Relaxed surfaces of TiSnF6 (P1)

Miller indices refer to the conventional cell with roughly a = 5.1 Å, b = 9.6 Å, c = 5.0 Å, alpha = 97.8°, beta = 99.1°, gamma = 97.8°. A slab's termination, or an adsorbate's site, needn't be the most stable one. Unless it was free, the lattice is the bulk crystal's, which may come from another functional.

A (001) slab (36 F, 6 Sn and 6 Ti atoms), relaxed in r2SCAN with the first 16 atoms held:
48
Lattice="5.0741 0 0 -1.2834 9.5441 0 0 0 28.5395" pbc="T T F"
Sn -0.295 6.264 12.198
F 1.222 8.599 13.06
F 3.448 2.002 13.156
F 1.688 3.9 13.181
F 3.143 6.881 13.442
F 4.192 4.472 13.835
Ti 2.916 3.258 14.338
F 3.483 9.344 14.518
Ti 2.035 8.021 14.561
F 0.804 6.711 14.781
F 1.525 2.089 15.043
F 4.07 2.454 15.664
F 1.157 9.204 15.652
F 2.481 4.487 15.805
F 3.069 7.294 16.033
Sn 0.381 0.834 16.342
Sn 1.046 6.391 7.944
F 2.266 9.395 8.062
F 4.183 2.914 8.364
F -0.88 7.686 8.503
F 2.539 4.923 8.558
F 0.002 5.226 9.316
Ti 3.15 8.88 9.515
F 0.629 0.611 9.602
F 1.773 7.41 9.614
Ti 3.674 3.868 9.757
F 2.305 2.784 10.361
F 3.297 0.316 10.711
F -0.256 3.19 10.954
F 3.208 5.244 11.057
F 3.905 8.077 11.082
Sn 1.685 1.207 11.908
Sn 3.99 5.48 17.352
F 2.273 1.428 17.738
F 0.675 3.388 17.826
F 0.245 7.825 17.89
F 2.26 6.229 18.418
F 3.204 3.772 18.651
Ti 1.782 2.673 19.1
F 2.372 8.782 19.24
F 0.326 1.363 19.459
Ti 1.054 7.307 19.477
F -0.147 5.934 19.564
F 2.833 1.62 20.32
F -0.047 8.511 20.413
F 1.182 3.635 20.459
Sn 4.437 0.218 20.925
F 1.983 6.995 20.988

A (100) slab (36 F, 6 Sn and 6 Ti atoms), relaxed in r2SCAN with the first 16 atoms held:
48
Lattice="4.9726 0 0 1.2369 9.5502 0 0 0 28.8242" pbc="T T F"
Sn 1.586 8.116 12.294
F 4.078 2.621 13.19
F 4.916 7.228 13.335
F 2.8 5.715 13.39
F 2.046 1.054 13.529
F 4.491 0.124 14.02
Ti 3.464 1.557 14.52
F 5.14 4.932 14.72
Ti 3.825 6.388 14.714
F 2.777 7.851 14.852
F 2.366 2.988 15.246
F 4.841 2.244 15.703
F 2.942 5.462 16.024
F 5.052 7.189 15.976
F 2.986 0.492 16.097
Sn 0.979 4.004 16.53
Sn 2.594 7.72 7.957
F 3.853 5.001 8.224
F 1.021 6.371 8.429
F 4.711 1.82 8.535
F 2.717 0.099 8.748
F 1.463 8.901 9.294
Ti 4.753 5.429 9.716
F 3.583 7.075 9.657
Ti 4.002 0.842 9.817
F 0.92 4.009 9.923
F 2.903 2.108 10.579
F 3.632 4.741 10.918
F 5.756 6.424 10.964
F 0.439 1.411 11.052
F 4.859 9.169 11.255
Sn 1.441 3.038 12.115
Sn 5.952 8.798 17.519
F 3.234 3.375 17.854
F 1.155 1.935 18.153
F 1.968 6.849 18.314
F 4.312 7.897 18.518
F 3.491 0.87 18.963
Ti 2.547 2.379 19.272
F 1.527 4.154 19.555
F 2.075 8.908 19.684
F 4.113 5.706 19.88
Ti 3.023 7.34 19.871
F 3.99 3.101 20.342
F 1.691 2.01 20.817
F 1.801 6.467 20.941
Sn 5.322 4.551 21.206
F 4.007 7.968 21.198

A (22-1) slab (72 F, 12 Sn and 12 Ti atoms), relaxed in r2SCAN with the first 34 atoms held:
96
Lattice="10.4018 0 0 -3.4928 10.9228 0 0 0 28.8378" pbc="T T F"
Sn 4.262 9.961 11.763
Sn 4.777 5.175 12.944
F 8.282 0.699 13.016
F 8.123 6.489 13.13
F 3.451 6.972 13.054
F 4.419 0.863 13.222
F 0.972 6.147 13.289
Ti 1.715 7.792 13.284
F 2.76 9.453 13.274
F 0.211 1.848 13.385
Ti 8.792 2.503 13.53
F 5.853 9.245 13.549
F 7.04 2.921 13.57
F 2.998 4.103 13.69
F 0.137 8.562 13.698
Sn 1.712 0.246 13.829
F -1.056 4.225 13.827
Sn -1.266 6.382 15.01
F 2.239 1.906 15.083
F -2.592 8.179 15.12
F 2.08 7.696 15.197
F 8.778 2.07 15.289
F -3.283 10.66 15.34
F 5.331 7.354 15.355
Ti 6.074 8.999 15.351
F 4.57 3.055 15.451
Ti 2.749 3.71 15.597
F 0.997 4.128 15.636
F -0.19 10.453 15.615
F 7.357 5.31 15.757
F 4.495 9.769 15.765
Sn 6.071 1.453 15.895
F 3.303 5.432 15.894
Sn 3.092 7.589 17.076
F 3.114 5.572 7.39
F -0.059 0.278 7.603
Sn 5.857 7.186 8.02
F 5.201 5.228 8.846
F 6.231 9.076 9.105
Ti 3.287 5.483 9.152
F 4.067 7.355 9.16
F 7.496 6.661 9.336
F -1.811 10.272 9.345
Ti 10.239 0 9.353
F 2.661 3.77 9.365
F 8.498 0.441 9.536
F 1.721 6.219 9.564
F 4.159 1.284 9.66
F 0.476 1.813 9.71
Sn -0.178 8.946 9.829
F -0.954 5.684 10.848
Sn 0.928 3.345 11.1
F 3.778 5.361 11.072
F -1.626 8.16 11.138
Ti 7.823 6.4 11.225
F 6.782 10.642 11.218
F 6.114 0.586 11.268
F 7.02 4.812 11.339
F 0.104 10.37 11.319
Ti 4.395 1.293 11.427
F 6.206 7.234 11.522
F 1.496 8.075 11.488
F 2.486 1.838 11.706
F 9.122 2.807 11.686
F 4.852 3.027 11.698
F 6.545 3.137 17.192
F 2.68 3.263 17.338
F 8.941 4.274 17.339
F 6.548 8.882 17.252
F 1.639 9.449 17.252
F 4.489 1.083 17.4
Ti 0.022 10.411 17.421
F -0.936 8.745 17.536
Ti 7.033 4.891 17.626
F 5.395 5.536 17.659
F 1.256 6.681 17.726
F 7.324 0.692 17.757
Sn -0.026 2.826 17.768
F 7.811 6.656 17.778
F 1.966 0.263 17.897
Sn -2.518 8.406 18.928
F 0.504 4.437 19.098
F 5.975 10.681 19.148
F 8.742 2.286 19.278
F 7.25 4.672 19.357
F 0.385 10.268 19.359
F 2.8 5.778 19.511
F -0.673 6.931 19.543
Ti 7.942 0.605 19.55
Ti 1.063 6.191 19.692
F 3.606 9.719 19.722
F 6.064 0.993 19.99
F 1.635 8 20.052
Sn 1.853 10.028 20.894
F 8.194 0.633 21.317
F 0.884 5.777 21.39

A (10-1) slab (36 F, 6 Sn and 6 Ti atoms), relaxed in r2SCAN with the first 16 atoms held:
48
Lattice="6.4997 0 0 -1.9482 9.4308 0 0 0 25.3987" pbc="T T F"
F -0.813 5.82 11.18
F 4.426 8.141 11.474
F 4.979 3.276 11.553
F 0.615 1.309 11.664
Sn 2.307 2.612 12.221
F 4.631 0.35 12.502
Ti 5.366 4.7 12.593
F 0.705 4.108 12.663
F 3.623 5.156 12.705
Ti 6.35 0.009 12.919
F -0.237 8.948 13.167
Sn 1.315 7.341 13.325
F -0.468 6.14 13.748
F 3.91 8.181 14.124
F -0.049 1.347 14.168
F 5.114 3.654 14.219
F 2.872 5.822 7.533
F 1.764 3.332 7.709
F 1.003 8.097 7.668
F 3.956 1.226 7.817
Ti 2.197 4.699 8.738
F 1.425 0.539 8.781
F 4.065 3.95 8.915
F 0.546 5.342 8.896
Ti 1.137 9.307 8.927
Sn 5.303 2.275 9.178
F 3.046 8.846 9.274
Sn 4.568 7.254 9.479
F 2.937 6.036 10.078
F 3.586 1.417 10.225
F 1.916 3.588 10.386
F 0.713 8.311 10.38
F 1.733 3.505 15.252
F 2.732 6.024 15.273
F 1.024 8.136 15.257
F 3.898 1.238 15.37
Sn 5.444 2.532 16.072
F 1.45 0.569 16.394
Sn 4.266 7.03 16.429
F 0.412 5.358 16.547
F 3.93 4.04 16.569
Ti 2.038 4.601 16.653
F 3.025 8.7 16.78
Ti 1.148 9.426 16.771
F 2.838 6.023 17.729
F 3.669 1.265 17.891
F 0.65 8.192 17.928
F 1.672 3.52 17.984
